Relaxed structures from a DFT study of these cases:
- AsH3 adsorbed on amorphous Al2O3 with 7.2 OH per nm²
- the reaction AsH3 → AsH2* + H* (with the H going to the surface's O) on amorphous Al2O3 with 7.2 OH per nm²
- the reaction O-H* + AsH3 → O-AsH2* + H2 on amorphous Al2O3 with 7.2 OH per nm²
- the reaction AsH3 → AsH2* + H* on amorphous Al2O3 with 7.2 OH per nm²

They can include metastable forms and reference structures, such as a clean host or a free molecule. Learned potentials proposed many of the starting structures, and made any amorphous part.

A slab (Al36AsH17O61), relaxed in r2SCAN+rVV10 with the first 52 atoms held:
115
Lattice="10.3634 0 0 -0.0736 10.699 0 0 0 27.5" pbc="T T F"
H 0.559 4.656 6
H 9.607 0.713 6.198
H 5.632 10.403 6.731
O 0.467 5.129 6.828
O 9.748 10.666 6.761
H 9.216 6.821 7.071
O 5.081 10.394 7.52
H 5.85 3.325 7.611
H 1.074 0.032 7.696
O 8.667 6.339 7.703
O 9.895 2.857 7.856
O 7.309 9.059 7.923
O 7.394 1.112 8.008
O 5.21 2.731 8.013
O 2.407 3.369 8.13
Al 9.449 4.684 8.081
Al 1.776 5.05 8.104
O 2.843 6.349 8.106
Al 8.641 10.293 8.097
O 1.708 0.529 8.281
Al 1.059 2.227 8.485
Al 5.694 1.061 8.626
O 7.882 4.029 8.639
O 9.609 8.793 8.656
Al 8.473 2.212 8.85
Al 5.698 9.097 8.78
Al 8.071 7.672 8.858
O 3.776 9.044 9.201
Al 3.864 3.176 9.336
O 0.419 4.942 9.326
O 9.387 0.712 9.424
Al 3.141 7.388 9.432
O 4.031 1.361 9.509
O 6.329 7.542 9.528
Al 2.936 10.63 9.5
O 5.972 10.427 9.972
Al 6.879 4.149 10.114
O 0.801 2.328 10.245
O 5.134 4.168 10.174
Al 10.305 8.272 10.16
O 1.593 7.613 10.329
O 9.011 7.104 10.36
O 7.605 2.534 10.503
O 2.728 4.054 10.619
Al 0.226 0.58 10.739
O 4.096 6.629 10.674
Al 0.954 4.024 10.782
O 1.936 10.629 10.955
O 7.274 5.504 11.122
Al 5.875 6.843 11.183
O 9.971 9.604 11.252
Al 4.009 4.947 11.604
Al 5.884 10.122 11.642
Al 8.892 5.934 11.701
O 10.055 4.547 11.952
Al 8.013 1.816 12.089
Al 1.99 7.266 12.083
O 9.742 1.327 12.211
O 6.369 8.45 12.193
O 4.386 10.536 12.502
O 6.886 0.553 12.577
O 2.476 5.648 12.568
O 5.235 5.971 12.62
O 0.27 7.42 12.664
Al 2.551 10.396 12.688
O 4.511 3.569 12.772
Al 10.095 9.121 12.895
O 2.735 8.533 13.064
O 7.63 3.121 13.183
O 2.306 1.426 13.325
O 8.612 5.926 13.51
O 0.877 10.224 13.533
Al 0.396 1.204 13.712
Al 3.491 2.587 13.833
Al 6.01 3.334 13.785
Al 9.672 4.364 13.808
Al 7.062 8.509 13.874
Al 5.345 0.234 14.045
O 8.813 8.612 13.95
O 0.299 2.915 14.335
Al 2.266 5.351 14.311
Al 5.128 6.141 14.324
O 5.069 1.912 14.499
O 0.547 5.514 14.536
Al 9.957 7.041 14.462
H 1.243 3.249 14.657
O 2.617 3.734 14.8
O 6.487 7.147 14.804
O 6.619 9.994 14.791
O 9.402 0.918 14.932
O 6.046 4.717 14.918
O 3.49 6.564 14.877
Al 2.847 8.331 14.932
O 3.887 9.985 14.91
Al 7.641 5.632 15.095
O 0.983 8.048 15.181
O 8.655 4.139 15.343
Al 8.043 10.649 15.666
Al 9.166 2.513 15.855
O 8.851 6.745 15.941
H 3.912 10.046 15.881
H 0.823 8.389 16.071
H 8.565 7.595 16.341
O 7.612 1.563 16.368
O 3.03 8.597 16.691
O 8.478 9.404 16.789
H 7.029 1.765 17.099
O 10.146 2.49 17.268
H 3.051 7.844 17.28
H 9.2 9.607 17.395
H 0.274 3.269 17.525
H 2.216 0.719 17.581
As 1.136 10.575 18.324
H 2.187 9.878 19.162
H 0.935 0.935 19.367

A slab (Al36AsH17O61), relaxed in r2SCAN+rVV10 with the first 52 atoms held:
115
Lattice="10.3634 0 0 -0.0736 10.699 0 0 0 27.5" pbc="T T F"
H 0.559 4.656 6
H 9.607 0.713 6.198
H 5.632 10.403 6.731
O 0.467 5.129 6.828
O 9.748 10.666 6.761
H 9.216 6.821 7.071
O 5.081 10.394 7.52
H 5.85 3.325 7.611
H 1.074 0.032 7.696
O 8.667 6.339 7.703
O 9.895 2.857 7.856
O 7.309 9.059 7.923
O 7.394 1.112 8.008
O 5.21 2.731 8.013
O 2.407 3.369 8.13
Al 9.449 4.684 8.081
Al 1.776 5.05 8.104
O 2.843 6.349 8.106
Al 8.641 10.293 8.097
O 1.708 0.529 8.281
Al 1.059 2.227 8.485
Al 5.694 1.061 8.626
O 7.882 4.029 8.639
O 9.609 8.793 8.656
Al 8.473 2.212 8.85
Al 5.698 9.097 8.78
Al 8.071 7.672 8.858
O 3.776 9.044 9.201
Al 3.864 3.176 9.336
O 0.419 4.942 9.326
O 9.387 0.712 9.424
Al 3.141 7.388 9.432
O 4.031 1.361 9.509
O 6.329 7.542 9.528
Al 2.936 10.63 9.5
O 5.972 10.427 9.972
Al 6.879 4.149 10.114
O 0.801 2.328 10.245
O 5.134 4.168 10.174
Al 10.305 8.272 10.16
O 1.593 7.613 10.329
O 9.011 7.104 10.36
O 7.605 2.534 10.503
O 2.728 4.054 10.619
Al 0.226 0.58 10.739
O 4.096 6.629 10.674
Al 0.954 4.024 10.782
O 1.936 10.629 10.955
O 7.274 5.504 11.122
Al 5.875 6.843 11.183
O 9.971 9.604 11.252
Al 4.009 4.947 11.604
Al 5.884 10.122 11.642
Al 8.892 5.934 11.701
O 10.055 4.547 11.952
Al 8.012 1.816 12.089
Al 1.989 7.266 12.083
O 9.742 1.327 12.211
O 6.368 8.45 12.193
O 4.386 10.536 12.502
O 6.886 0.552 12.578
O 2.476 5.647 12.568
O 5.234 5.971 12.62
O 0.269 7.42 12.663
Al 2.551 10.396 12.689
O 4.51 3.57 12.773
Al 10.096 9.121 12.895
O 2.734 8.533 13.064
O 7.628 3.121 13.182
O 2.305 1.426 13.325
O 8.612 5.926 13.51
O 0.877 10.224 13.533
Al 0.396 1.204 13.711
Al 3.49 2.587 13.833
Al 6.009 3.335 13.785
Al 9.674 4.366 13.809
Al 7.062 8.509 13.874
Al 5.346 0.235 14.044
O 8.813 8.612 13.95
O 0.299 2.916 14.335
Al 2.266 5.351 14.311
Al 5.127 6.142 14.324
O 5.068 1.912 14.499
O 0.548 5.516 14.537
Al 9.956 7.042 14.463
H 1.244 3.249 14.656
O 2.616 3.734 14.802
O 6.487 7.147 14.804
O 6.619 9.994 14.791
O 9.402 0.918 14.931
O 6.045 4.717 14.919
O 3.488 6.564 14.876
Al 2.847 8.332 14.932
O 3.886 9.986 14.909
Al 7.64 5.631 15.094
O 0.979 8.052 15.18
O 8.654 4.138 15.341
Al 8.045 10.649 15.665
Al 9.167 2.513 15.854
O 8.85 6.744 15.94
H 3.909 10.049 15.88
H 0.803 8.43 16.052
H 8.565 7.593 16.343
O 7.615 1.563 16.37
O 3.031 8.601 16.689
O 8.484 9.405 16.788
H 7.03 1.764 17.1
O 10.148 2.493 17.267
H 3.011 7.851 17.283
H 9.202 9.612 17.398
H 0.29 3.268 17.509
H 2.215 0.739 17.574
As 1.141 10.588 18.315
H 2.196 9.898 19.154
H 0.93 0.945 19.358

A slab (Al36AsH17O61), relaxed in r2SCAN+rVV10 with the first 52 atoms held:
115
Lattice="10.3634 0 0 -0.0736 10.699 0 0 0 27.5" pbc="T T F"
H 0.559 4.656 6
H 9.607 0.713 6.198
H 5.632 10.403 6.731
O 0.467 5.129 6.828
O 9.748 10.666 6.761
H 9.216 6.821 7.071
O 5.081 10.394 7.52
H 5.85 3.325 7.611
H 1.074 0.032 7.696
O 8.667 6.339 7.703
O 9.895 2.857 7.856
O 7.309 9.059 7.923
O 7.394 1.112 8.008
O 5.21 2.731 8.013
O 2.407 3.369 8.13
Al 9.449 4.684 8.081
Al 1.776 5.05 8.104
O 2.843 6.349 8.106
Al 8.641 10.293 8.097
O 1.708 0.529 8.281
Al 1.059 2.227 8.485
Al 5.694 1.061 8.626
O 7.882 4.029 8.639
O 9.609 8.793 8.656
Al 8.473 2.212 8.85
Al 5.698 9.097 8.78
Al 8.071 7.672 8.858
O 3.776 9.044 9.201
Al 3.864 3.176 9.336
O 0.419 4.942 9.326
O 9.387 0.712 9.424
Al 3.141 7.388 9.432
O 4.031 1.361 9.509
O 6.329 7.542 9.528
Al 2.936 10.63 9.5
O 5.972 10.427 9.972
Al 6.879 4.149 10.114
O 0.801 2.328 10.245
O 5.134 4.168 10.174
Al 10.305 8.272 10.16
O 1.593 7.613 10.329
O 9.011 7.104 10.36
O 7.605 2.534 10.503
O 2.728 4.054 10.619
Al 0.226 0.58 10.739
O 4.096 6.629 10.674
Al 0.954 4.024 10.782
O 1.936 10.629 10.955
O 7.274 5.504 11.122
Al 5.875 6.843 11.183
O 9.971 9.604 11.252
Al 4.009 4.947 11.604
Al 5.892 10.122 11.643
Al 8.887 5.937 11.714
O 10.048 4.546 11.954
Al 8.025 1.817 12.086
Al 1.992 7.266 12.08
O 9.75 1.326 12.213
O 6.374 8.447 12.195
O 4.391 10.533 12.502
O 6.891 0.56 12.575
O 2.477 5.647 12.565
O 5.235 5.972 12.616
O 0.268 7.423 12.66
Al 2.555 10.395 12.687
O 4.521 3.56 12.758
Al 10.096 9.126 12.897
O 2.742 8.531 13.059
O 7.664 3.124 13.189
O 2.311 1.427 13.326
O 8.602 5.929 13.533
O 0.884 10.223 13.532
Al 0.404 1.203 13.713
Al 3.501 2.587 13.829
Al 6.027 3.331 13.765
Al 9.635 4.356 13.813
Al 7.066 8.492 13.875
Al 5.348 0.231 14.043
O 8.815 8.632 13.961
Al 2.266 5.346 14.306
Al 5.14 6.132 14.318
O 0.289 2.91 14.356
Al 9.967 7.026 14.441
O 5.081 1.911 14.494
O 0.547 5.495 14.525
H 1.233 3.252 14.657
O 2.626 3.732 14.798
O 6.486 7.146 14.829
O 6.619 9.984 14.784
O 9.411 0.909 14.931
O 6.04 4.7 14.895
O 3.499 6.553 14.872
Al 2.862 8.323 14.928
O 3.887 9.984 14.91
Al 7.631 5.634 15.219
O 1.003 8.034 15.161
O 8.656 4.134 15.374
Al 8.049 10.639 15.641
Al 9.176 2.504 15.868
O 8.916 6.78 15.939
H 3.901 10.057 15.88
H 0.845 8.337 16.063
H 8.637 7.629 16.34
O 7.614 1.548 16.354
O 3.046 8.579 16.691
O 8.475 9.419 16.808
H 6.963 1.762 17.02
O 10.089 2.468 17.325
H 3.01 7.822 17.273
H 0.384 3.139 17.496
H 9.003 9.69 17.561
As 6.66 5.486 17.863
H 5.21 5.784 18.154
H 6.644 4.132 18.53
H 7.193 6.219 19.068

A slab (Al36AsH17O61), relaxed in r2SCAN+rVV10 with the first 52 atoms held:
115
Lattice="10.3634 0 0 -0.0736 10.699 0 0 0 27.5" pbc="T T F"
H 0.559 4.656 6
H 9.607 0.713 6.198
H 5.632 10.403 6.731
O 0.467 5.129 6.828
O 9.748 10.666 6.761
H 9.216 6.821 7.071
O 5.081 10.394 7.52
H 5.85 3.325 7.611
H 1.074 0.032 7.696
O 8.667 6.339 7.703
O 9.895 2.857 7.856
O 7.309 9.059 7.923
O 7.394 1.112 8.008
O 5.21 2.731 8.013
O 2.407 3.369 8.13
Al 9.449 4.684 8.081
Al 1.776 5.05 8.104
O 2.843 6.349 8.106
Al 8.641 10.293 8.097
O 1.708 0.529 8.281
Al 1.059 2.227 8.485
Al 5.694 1.061 8.626
O 7.882 4.029 8.639
O 9.609 8.793 8.656
Al 8.473 2.212 8.85
Al 5.698 9.097 8.78
Al 8.071 7.672 8.858
O 3.776 9.044 9.201
Al 3.864 3.176 9.336
O 0.419 4.942 9.326
O 9.387 0.712 9.424
Al 3.141 7.388 9.432
O 4.031 1.361 9.509
O 6.329 7.542 9.528
Al 2.936 10.63 9.5
O 5.972 10.427 9.972
Al 6.879 4.149 10.114
O 0.801 2.328 10.245
O 5.134 4.168 10.174
Al 10.305 8.272 10.16
O 1.593 7.613 10.329
O 9.011 7.104 10.36
O 7.605 2.534 10.503
O 2.728 4.054 10.619
Al 0.226 0.58 10.739
O 4.096 6.629 10.674
Al 0.954 4.024 10.782
O 1.936 10.629 10.955
O 7.274 5.504 11.122
Al 5.875 6.843 11.183
O 9.971 9.604 11.252
Al 4.009 4.947 11.604
Al 5.892 10.122 11.643
Al 8.887 5.938 11.715
O 10.049 4.546 11.954
Al 8.025 1.817 12.086
Al 1.991 7.265 12.08
O 9.75 1.326 12.213
O 6.373 8.447 12.196
O 4.391 10.533 12.502
O 6.89 0.56 12.576
O 2.478 5.647 12.566
O 5.234 5.972 12.616
O 0.266 7.421 12.658
Al 2.555 10.394 12.686
O 4.521 3.56 12.758
Al 10.095 9.124 12.897
O 2.741 8.53 13.058
O 7.664 3.123 13.189
O 2.311 1.426 13.326
O 8.601 5.927 13.534
O 0.884 10.222 13.531
Al 0.404 1.202 13.713
Al 3.5 2.587 13.828
Al 6.026 3.33 13.766
Al 9.635 4.354 13.813
Al 7.065 8.49 13.876
Al 5.348 0.23 14.043
O 8.814 8.629 13.96
Al 2.266 5.347 14.307
Al 5.14 6.132 14.318
O 0.29 2.909 14.355
Al 9.965 7.024 14.441
O 5.08 1.91 14.494
O 0.546 5.494 14.525
H 1.232 3.252 14.657
O 2.627 3.732 14.798
O 6.486 7.145 14.83
O 6.62 9.983 14.784
O 9.41 0.909 14.93
O 6.039 4.7 14.895
O 3.5 6.555 14.876
Al 2.859 8.324 14.926
O 3.89 9.981 14.91
Al 7.632 5.633 15.219
O 1 8.032 15.157
O 8.656 4.133 15.374
Al 8.049 10.638 15.642
Al 9.176 2.502 15.868
O 8.915 6.779 15.94
H 3.903 10.049 15.881
H 0.852 8.322 16.066
H 8.636 7.629 16.341
O 7.614 1.547 16.355
O 3.025 8.588 16.691
O 8.477 9.419 16.808
H 6.974 1.759 17.033
O 10.089 2.465 17.324
H 3.034 7.829 17.272
H 0.383 3.136 17.502
H 9.019 9.689 17.552
As 6.654 5.444 17.855
H 5.213 5.8 18.129
H 6.549 4.059 18.443
H 7.195 6.077 19.113

A slab (Al36AsH17O61), relaxed in r2SCAN+rVV10 with the first 52 atoms held:
115
Lattice="10.3634 0 0 -0.0736 10.699 0 0 0 27.5" pbc="T T F"
H 0.559 4.656 6
H 9.607 0.713 6.198
H 5.632 10.403 6.731
O 0.467 5.129 6.828
O 9.748 10.666 6.761
H 9.216 6.821 7.071
O 5.081 10.394 7.52
H 5.85 3.325 7.611
H 1.074 0.032 7.696
O 8.667 6.339 7.703
O 9.895 2.857 7.856
O 7.309 9.059 7.923
O 7.394 1.112 8.008
O 5.21 2.731 8.013
O 2.407 3.369 8.13
Al 9.449 4.684 8.081
Al 1.776 5.05 8.104
O 2.843 6.349 8.106
Al 8.641 10.293 8.097
O 1.708 0.529 8.281
Al 1.059 2.227 8.485
Al 5.694 1.061 8.626
O 7.882 4.029 8.639
O 9.609 8.793 8.656
Al 8.473 2.212 8.85
Al 5.698 9.097 8.78
Al 8.071 7.672 8.858
O 3.776 9.044 9.201
Al 3.864 3.176 9.336
O 0.419 4.942 9.326
O 9.387 0.712 9.424
Al 3.141 7.388 9.432
O 4.031 1.361 9.509
O 6.329 7.542 9.528
Al 2.936 10.63 9.5
O 5.972 10.427 9.972
Al 6.879 4.149 10.114
O 0.801 2.328 10.245
O 5.134 4.168 10.174
Al 10.305 8.272 10.16
O 1.593 7.613 10.329
O 9.011 7.104 10.36
O 7.605 2.534 10.503
O 2.728 4.054 10.619
Al 0.226 0.58 10.739
O 4.096 6.629 10.674
Al 0.954 4.024 10.782
O 1.936 10.629 10.955
O 7.274 5.504 11.122
Al 5.875 6.843 11.183
O 9.971 9.604 11.252
Al 4.009 4.947 11.604
Al 5.888 10.123 11.642
Al 8.89 5.935 11.704
O 10.054 4.547 11.953
Al 8.018 1.817 12.087
Al 1.989 7.267 12.083
O 9.746 1.327 12.212
O 6.373 8.45 12.191
O 4.388 10.533 12.501
O 6.891 0.554 12.575
O 2.476 5.648 12.568
O 5.233 5.973 12.619
O 0.267 7.422 12.663
Al 2.552 10.396 12.689
O 4.515 3.566 12.766
Al 10.094 9.124 12.897
O 2.736 8.532 13.063
O 7.642 3.123 13.181
O 2.308 1.427 13.324
O 8.61 5.927 13.517
O 0.879 10.224 13.533
Al 0.399 1.204 13.714
Al 3.495 2.587 13.831
Al 6.017 3.332 13.775
Al 9.664 4.359 13.809
Al 7.063 8.504 13.871
Al 5.342 0.233 14.044
O 8.814 8.622 13.962
O 0.299 2.913 14.347
Al 2.267 5.351 14.311
Al 5.132 6.137 14.324
O 5.074 1.912 14.496
O 0.548 5.507 14.532
Al 9.96 7.035 14.455
H 1.244 3.25 14.659
O 2.623 3.735 14.8
O 6.489 7.146 14.807
O 6.617 9.99 14.785
O 9.4 0.917 14.928
O 6.048 4.711 14.905
O 3.494 6.562 14.879
Al 2.85 8.33 14.933
O 3.881 9.988 14.908
Al 7.638 5.627 15.124
O 0.987 8.04 15.172
O 8.656 4.135 15.348
Al 8.041 10.65 15.653
Al 9.171 2.51 15.865
O 8.868 6.748 15.941
H 3.889 10.059 15.879
H 0.839 8.355 16.073
H 8.584 7.595 16.344
O 7.609 1.559 16.36
O 3.019 8.603 16.691
O 8.473 9.414 16.794
H 6.976 1.786 17.041
O 10.107 2.472 17.302
H 3.043 7.853 17.285
H 0.336 3.189 17.524
H 6.331 6.672 17.465
H 8.948 9.664 17.589
H 7.522 4.858 17.745
H 5.347 4.772 17.845
As 6.435 5.585 18.522

A slab (Al36AsH17O61), relaxed in r2SCAN+rVV10 with the first 52 atoms held:
115
Lattice="10.3634 0 0 -0.0736 10.699 0 0 0 27.5" pbc="T T F"
H 0.559 4.656 6
H 9.607 0.713 6.198
H 5.632 10.403 6.731
O 0.467 5.129 6.828
O 9.748 10.666 6.761
H 9.216 6.821 7.071
O 5.081 10.394 7.52
H 5.85 3.325 7.611
H 1.074 0.032 7.696
O 8.667 6.339 7.703
O 9.895 2.857 7.856
O 7.309 9.059 7.923
O 7.394 1.112 8.008
O 5.21 2.731 8.013
O 2.407 3.369 8.13
Al 9.449 4.684 8.081
Al 1.776 5.05 8.104
O 2.843 6.349 8.106
Al 8.641 10.293 8.097
O 1.708 0.529 8.281
Al 1.059 2.227 8.485
Al 5.694 1.061 8.626
O 7.882 4.029 8.639
O 9.609 8.793 8.656
Al 8.473 2.212 8.85
Al 5.698 9.097 8.78
Al 8.071 7.672 8.858
O 3.776 9.044 9.201
Al 3.864 3.176 9.336
O 0.419 4.942 9.326
O 9.387 0.712 9.424
Al 3.141 7.388 9.432
O 4.031 1.361 9.509
O 6.329 7.542 9.528
Al 2.936 10.63 9.5
O 5.972 10.427 9.972
Al 6.879 4.149 10.114
O 0.801 2.328 10.245
O 5.134 4.168 10.174
Al 10.305 8.272 10.16
O 1.593 7.613 10.329
O 9.011 7.104 10.36
O 7.605 2.534 10.503
O 2.728 4.054 10.619
Al 0.226 0.58 10.739
O 4.096 6.629 10.674
Al 0.954 4.024 10.782
O 1.936 10.629 10.955
O 7.274 5.504 11.122
Al 5.875 6.843 11.183
O 9.971 9.604 11.252
Al 4.009 4.947 11.604
Al 5.887 10.122 11.642
Al 8.893 5.935 11.701
O 10.053 4.547 11.95
Al 8.016 1.818 12.087
Al 1.986 7.267 12.084
O 9.743 1.325 12.212
O 6.372 8.449 12.193
O 4.388 10.534 12.5
O 6.886 0.558 12.576
O 2.477 5.649 12.569
O 5.233 5.971 12.623
O 0.262 7.417 12.66
Al 2.552 10.395 12.688
O 4.519 3.563 12.759
Al 10.095 9.12 12.898
O 2.73 8.533 13.066
O 7.637 3.128 13.177
O 2.311 1.423 13.325
O 8.609 5.923 13.513
O 0.877 10.224 13.533
Al 0.397 1.204 13.714
Al 3.494 2.589 13.822
Al 6.014 3.338 13.774
Al 9.666 4.354 13.807
Al 7.062 8.504 13.874
Al 5.348 0.232 14.042
O 8.813 8.616 13.963
O 0.309 2.918 14.315
Al 2.266 5.353 14.311
Al 5.124 6.143 14.327
O 5.074 1.914 14.495
O 0.546 5.508 14.534
Al 9.954 7.033 14.461
H 1.235 3.247 14.648
O 2.644 3.743 14.798
O 6.487 7.143 14.808
O 6.623 9.991 14.784
O 9.409 0.924 14.934
O 6.04 4.713 14.918
O 3.486 6.571 14.883
Al 2.84 8.338 14.939
O 3.896 9.983 14.908
Al 7.639 5.623 15.096
O 0.972 8.044 15.174
O 8.65 4.127 15.345
Al 8.051 10.646 15.655
Al 9.151 2.504 15.884
O 8.852 6.732 15.943
H 3.91 10.053 15.88
H 0.784 8.442 16.033
H 8.574 7.579 16.35
O 7.62 1.535 16.385
O 3.004 8.635 16.692
O 8.521 9.393 16.766
H 6.872 1.757 16.955
H 3.29 1.439 17.152
H 4.007 3.504 17.217
O 10.176 2.488 17.261
H 2.938 7.905 17.307
H 0.29 3.275 17.517
H 8.878 9.646 17.619
As 4.479 2.169 17.738
H 3.81 2.341 19.084

A slab (Al36AsH17O61), relaxed in r2SCAN+rVV10 with the first 52 atoms held:
115
Lattice="10.3634 0 0 -0.0736 10.699 0 0 0 27.5" pbc="T T F"
H 0.559 4.656 6
H 9.607 0.713 6.198
H 5.632 10.403 6.731
O 0.467 5.129 6.828
O 9.748 10.666 6.761
H 9.216 6.821 7.071
O 5.081 10.394 7.52
H 5.85 3.325 7.611
H 1.074 0.032 7.696
O 8.667 6.339 7.703
O 9.895 2.857 7.856
O 7.309 9.059 7.923
O 7.394 1.112 8.008
O 5.21 2.731 8.013
O 2.407 3.369 8.13
Al 9.449 4.684 8.081
Al 1.776 5.05 8.104
O 2.843 6.349 8.106
Al 8.641 10.293 8.097
O 1.708 0.529 8.281
Al 1.059 2.227 8.485
Al 5.694 1.061 8.626
O 7.882 4.029 8.639
O 9.609 8.793 8.656
Al 8.473 2.212 8.85
Al 5.698 9.097 8.78
Al 8.071 7.672 8.858
O 3.776 9.044 9.201
Al 3.864 3.176 9.336
O 0.419 4.942 9.326
O 9.387 0.712 9.424
Al 3.141 7.388 9.432
O 4.031 1.361 9.509
O 6.329 7.542 9.528
Al 2.936 10.63 9.5
O 5.972 10.427 9.972
Al 6.879 4.149 10.114
O 0.801 2.328 10.245
O 5.134 4.168 10.174
Al 10.305 8.272 10.16
O 1.593 7.613 10.329
O 9.011 7.104 10.36
O 7.605 2.534 10.503
O 2.728 4.054 10.619
Al 0.226 0.58 10.739
O 4.096 6.629 10.674
Al 0.954 4.024 10.782
O 1.936 10.629 10.955
O 7.274 5.504 11.122
Al 5.875 6.843 11.183
O 9.971 9.604 11.252
Al 4.009 4.947 11.604
Al 5.897 10.145 11.65
Al 8.894 5.938 11.704
O 10.03 4.517 11.917
Al 8.038 1.844 12.101
Al 1.99 7.264 12.071
O 9.734 1.301 12.207
O 6.365 8.461 12.199
O 4.387 10.56 12.501
O 6.862 0.625 12.578
O 2.451 5.629 12.561
O 5.229 5.972 12.618
O 0.279 7.418 12.651
Al 2.555 10.386 12.683
O 4.521 3.587 12.801
Al 10.101 9.116 12.905
O 2.763 8.516 13.046
O 2.291 1.451 13.325
O 7.741 3.147 13.294
O 8.619 5.926 13.479
O 0.909 10.218 13.501
Al 0.389 1.2 13.712
Al 3.527 2.545 13.798
Al 6.051 3.357 13.809
Al 9.525 4.314 13.753
Al 7.055 8.458 13.882
O 8.805 8.618 13.961
Al 5.342 0.225 14.055
O 0.038 2.852 14.35
Al 2.19 5.384 14.291
Al 5.127 6.124 14.322
Al 9.889 6.969 14.406
O 5.089 1.917 14.503
O 0.483 5.428 14.544
O 2.594 3.711 14.815
O 6.615 9.978 14.761
O 6.014 4.699 14.94
O 3.465 6.517 14.859
O 6.416 7.174 14.877
Al 2.834 8.308 14.91
O 3.86 10.007 14.893
O 9.511 0.687 14.993
H 1.698 3.333 15.007
O 0.98 7.973 15.128
O 8.658 4.222 15.6
Al 7.374 5.741 15.733
Al 8.061 10.542 15.66
Al 9.309 2.348 15.769
H 3.851 10.036 15.869
O 8.9 6.788 15.956
H 0.854 8.197 16.061
H 9.347 4.572 16.196
O 7.698 1.533 16.286
H 8.714 7.652 16.393
O 3.012 8.578 16.66
H 7.019 1.886 16.864
O 8.427 9.343 16.86
O 10.331 2.694 17.109
H 3.212 7.848 17.245
H 7.869 9.226 17.631
H 5.167 5.989 17.688
H 10.257 2.318 17.983
As 6.554 5.487 18.053
H 6.988 6.856 18.548

A slab (Al36AsH15O61), relaxed in r2SCAN+rVV10 with the first 52 atoms held:
113
Lattice="10.3634 0 0 -0.0736 10.699 0 0 0 27.5" pbc="T T F"
H 0.559 4.656 6
H 9.607 0.713 6.198
H 5.632 10.403 6.731
O 0.467 5.129 6.828
O 9.748 10.666 6.761
H 9.216 6.821 7.071
O 5.081 10.394 7.52
H 5.85 3.325 7.611
H 1.074 0.032 7.696
O 8.667 6.339 7.703
O 9.895 2.857 7.856
O 7.309 9.059 7.923
O 7.394 1.112 8.008
O 5.21 2.731 8.013
O 2.407 3.369 8.13
Al 9.449 4.684 8.081
Al 1.776 5.05 8.104
O 2.843 6.349 8.106
Al 8.641 10.293 8.097
O 1.708 0.529 8.281
Al 1.059 2.227 8.485
Al 5.694 1.061 8.626
O 7.882 4.029 8.639
O 9.609 8.793 8.656
Al 8.473 2.212 8.85
Al 5.698 9.097 8.78
Al 8.071 7.672 8.858
O 3.776 9.044 9.201
Al 3.864 3.176 9.336
O 0.419 4.942 9.326
O 9.387 0.712 9.424
Al 3.141 7.388 9.432
O 4.031 1.361 9.509
O 6.329 7.542 9.528
Al 2.936 10.63 9.5
O 5.972 10.427 9.972
Al 6.879 4.149 10.114
O 0.801 2.328 10.245
O 5.134 4.168 10.174
Al 10.305 8.272 10.16
O 1.593 7.613 10.329
O 9.011 7.104 10.36
O 7.605 2.534 10.503
O 2.728 4.054 10.619
Al 0.226 0.58 10.739
O 4.096 6.629 10.674
Al 0.954 4.024 10.782
O 1.936 10.629 10.955
O 7.274 5.504 11.122
Al 5.875 6.843 11.183
O 9.971 9.604 11.252
Al 4.009 4.947 11.604
Al 8.887 5.937 11.696
Al 5.952 10.146 11.67
O 10.068 4.563 11.968
Al 8.078 1.784 12.059
Al 1.954 7.247 12.063
O 9.829 1.386 12.205
O 6.332 8.41 12.182
O 7.259 0.328 12.442
O 2.473 5.648 12.589
O 5.225 5.951 12.619
O 4.451 10.571 12.559
O 0.239 7.439 12.682
Al 2.573 10.386 12.705
O 4.505 3.546 12.784
Al 10.054 9.154 12.896
O 2.718 8.512 12.992
O 7.589 3.028 13.192
O 2.306 1.43 13.339
O 8.617 5.933 13.51
O 0.876 10.215 13.539
Al 0.43 1.213 13.705
Al 5.99 3.274 13.796
Al 9.717 4.392 13.82
Al 7.019 8.531 13.837
Al 3.477 2.594 13.852
O 8.78 8.657 13.99
Al 5.03 0.098 14.287
Al 2.278 5.374 14.334
Al 5.123 6.14 14.313
O 0.317 2.931 14.358
Al 9.94 7.063 14.461
O 5.018 1.863 14.551
O 0.561 5.554 14.562
H 1.243 3.26 14.701
O 2.644 3.766 14.833
O 6.479 7.149 14.795
Al 2.792 8.377 14.835
O 6.496 9.995 14.765
O 9.421 0.914 14.912
O 6.037 4.701 14.91
O 3.488 6.63 14.903
O 3.607 9.928 14.959
Al 7.632 5.624 15.068
O 0.97 8.088 15.211
O 8.661 4.143 15.322
Al 7.99 10.664 15.533
Al 9.157 2.502 15.821
O 8.835 6.745 15.939
H 0.656 8.593 15.971
O 7.578 1.566 16.279
H 8.533 7.592 16.325
H 6.754 1.871 16.66
O 8.457 9.453 16.71
H 1.563 10.469 16.692
O 2.918 8.393 16.904
O 10.135 2.445 17.242
H 3.79 8.064 17.152
H 0.167 3.256 17.56
H 8.743 9.764 17.57
As 2.759 10.146 17.567
H 1.835 9.67 18.699
